Relaxed structures from a DFT study of a vacancy of O next to interstitial H in HfO2 (P21/c); on the O site with 3 Hf at 2.04 to 2.14 Å

They can include metastable forms, forms that only their symmetry keeps from distorting, and reference structures, such as a clean host or a free molecule. Many lattices were held, and may come from another functional. Learned potentials proposed many of the starting structures, and made any amorphous part.

A supercell with the defect (1 H, 48 Hf and 95 O atoms, charge +1), relaxed in r2SCAN:
144
Lattice="-4.2489 10.3633 -5.2169 4.2489 10.3633 5.2169 11.0918 -5.1816 -5.2374" pbc="T T T"
Hf 7.733 5.388 -8.932
O 6.167 6.511 -7.954
O 6.657 3.848 -7.731
O 6.652 9.029 -7.739
O 8.48 0.887 -7.053
O 8.5 6.082 -7.069
O 8.487 11.235 -7.053
O 3.369 6.037 -7.029
Hf 5.085 10.148 -6.751
Hf 5.088 4.957 -6.75
Hf 7.301 2.383 -6.32
Hf 2.207 7.534 -6.309
Hf 7.304 7.558 -6.322
O 9.024 -1.711 -6.032
O 3.907 3.449 -6.027
O 9.018 3.476 -6.029
O 3.913 8.637 -6.037
O -1.236 8.723 -6.011
O 9.019 8.653 -6.035
O 10.851 11.618 -5.356
O 10.839 -3.924 -5.348
O 10.848 1.243 -5.344
O 5.735 1.261 -5.341
O 0.618 6.442 -5.338
O 5.737 6.438 -5.345
O 10.861 6.439 -5.349
O 0.615 11.603 -5.35
O 5.729 11.621 -5.342
O 6.222 3.924 -5.119
O 1.12 9.097 -5.12
O 6.226 9.109 -5.121
O -2.142 12.009 -4.507
O 8.055 1.718 -4.432
O 2.936 6.902 -4.416
O 8.058 6.889 -4.439
O 2.925 12.09 -4.421
O 8.05 12.073 -4.434
Hf 9.751 -2.382 -4.139
Hf 4.65 2.806 -4.137
Hf 9.771 2.812 -4.145
Hf -0.463 7.995 -4.131
Hf 4.662 7.985 -4.143
Hf 9.767 7.989 -4.148
Hf -0.454 13.153 -4.148
Hf 4.651 13.169 -4.14
Hf 9.763 13.165 -4.147
Hf 6.878 0.225 -3.718
Hf 11.984 0.218 -3.709
Hf 1.756 5.402 -3.701
Hf 6.875 5.394 -3.713
Hf 11.991 5.4 -3.717
Hf 1.761 10.579 -3.699
Hf 6.87 10.577 -3.705
Hf 11.979 10.583 -3.724
Hf 6.868 15.753 -3.709
O 8.585 -0.871 -3.428
O 3.479 4.323 -3.433
O 8.59 4.304 -3.421
O -1.65 9.472 -3.394
O 3.477 9.493 -3.429
O 8.583 9.482 -3.417
O 3.472 14.674 -3.42
O 8.587 14.666 -3.426
O 5.285 1.321 -2.727
O 10.415 1.335 -2.734
O 0.185 6.528 -2.723
O 5.301 6.505 -2.732
O 10.426 6.516 -2.736
O 0.189 11.701 -2.732
O 5.299 11.695 -2.729
O 10.411 11.697 -2.74
O 5.306 16.878 -2.733
O 5.793 -1.343 -2.5
O 5.79 3.84 -2.511
O 0.661 3.867 -2.502
O 10.914 3.851 -2.513
O 0.679 9.035 -2.504
O 5.788 9.021 -2.509
O 10.906 9.033 -2.512
O 0.679 14.214 -2.503
O 5.788 14.206 -2.503
H 2.557 0.867 -1.837
O 7.608 0.868 -1.817
O 2.493 6.035 -1.797
O 7.625 6.06 -1.822
O 12.752 6.07 -1.829
O 2.502 11.236 -1.813
O 7.611 11.234 -1.805
O 2.513 16.437 -1.818
Hf 4.302 -0.256 -1.52
Hf -0.911 4.982 -1.532
Hf 4.221 4.964 -1.54
Hf 9.339 4.966 -1.536
Hf -0.891 10.149 -1.522
Hf 4.215 10.145 -1.542
Hf 9.335 10.15 -1.534
Hf -0.89 15.323 -1.528
Hf 4.221 15.333 -1.531
Hf 1.274 2.439 -1.062
Hf 6.442 2.379 -1.099
Hf 11.549 2.37 -1.104
Hf 6.442 7.548 -1.104
Hf 1.322 7.556 -1.09
Hf 11.552 7.56 -1.105
Hf 1.328 12.742 -1.089
Hf 6.435 12.739 -1.091
Hf 1.325 17.922 -1.09
O 3.055 3.398 -0.868
O 8.154 3.467 -0.814
O 13.269 3.462 -0.826
O 3.047 8.634 -0.817
O 8.143 8.661 -0.794
O 3.047 13.831 -0.8
O 4.872 6.436 -0.124
O 9.978 6.446 -0.125
O 4.864 11.611 -0.116
O 0.265 3.9 0.1
O 5.339 3.919 0.102
O 10.471 3.925 0.098
O 0.252 9.103 0.112
O 5.358 9.106 0.097
O 10.468 9.108 0.104
O 0.245 14.287 0.11
O 5.36 14.288 0.109
O 0.239 19.467 0.112
O 2.069 6.902 0.805
O 7.181 6.907 0.796
O 12.293 6.898 0.792
O 2.093 12.077 0.804
O 7.168 12.079 0.845
O 2.08 17.262 0.786
Hf 3.783 7.98 1.078
Hf 8.898 7.986 1.074
Hf 3.796 13.177 1.081
Hf 6.004 5.397 1.515
Hf 5.991 10.539 1.468
O 2.602 4.28 1.783
O 2.634 9.505 1.801
O 7.714 9.514 1.845
O 2.605 14.673 1.798
O 4.437 6.522 2.491
O 4.568 11.703 2.534
O 4.949 9.047 2.719
Hf 3.354 10.138 3.703
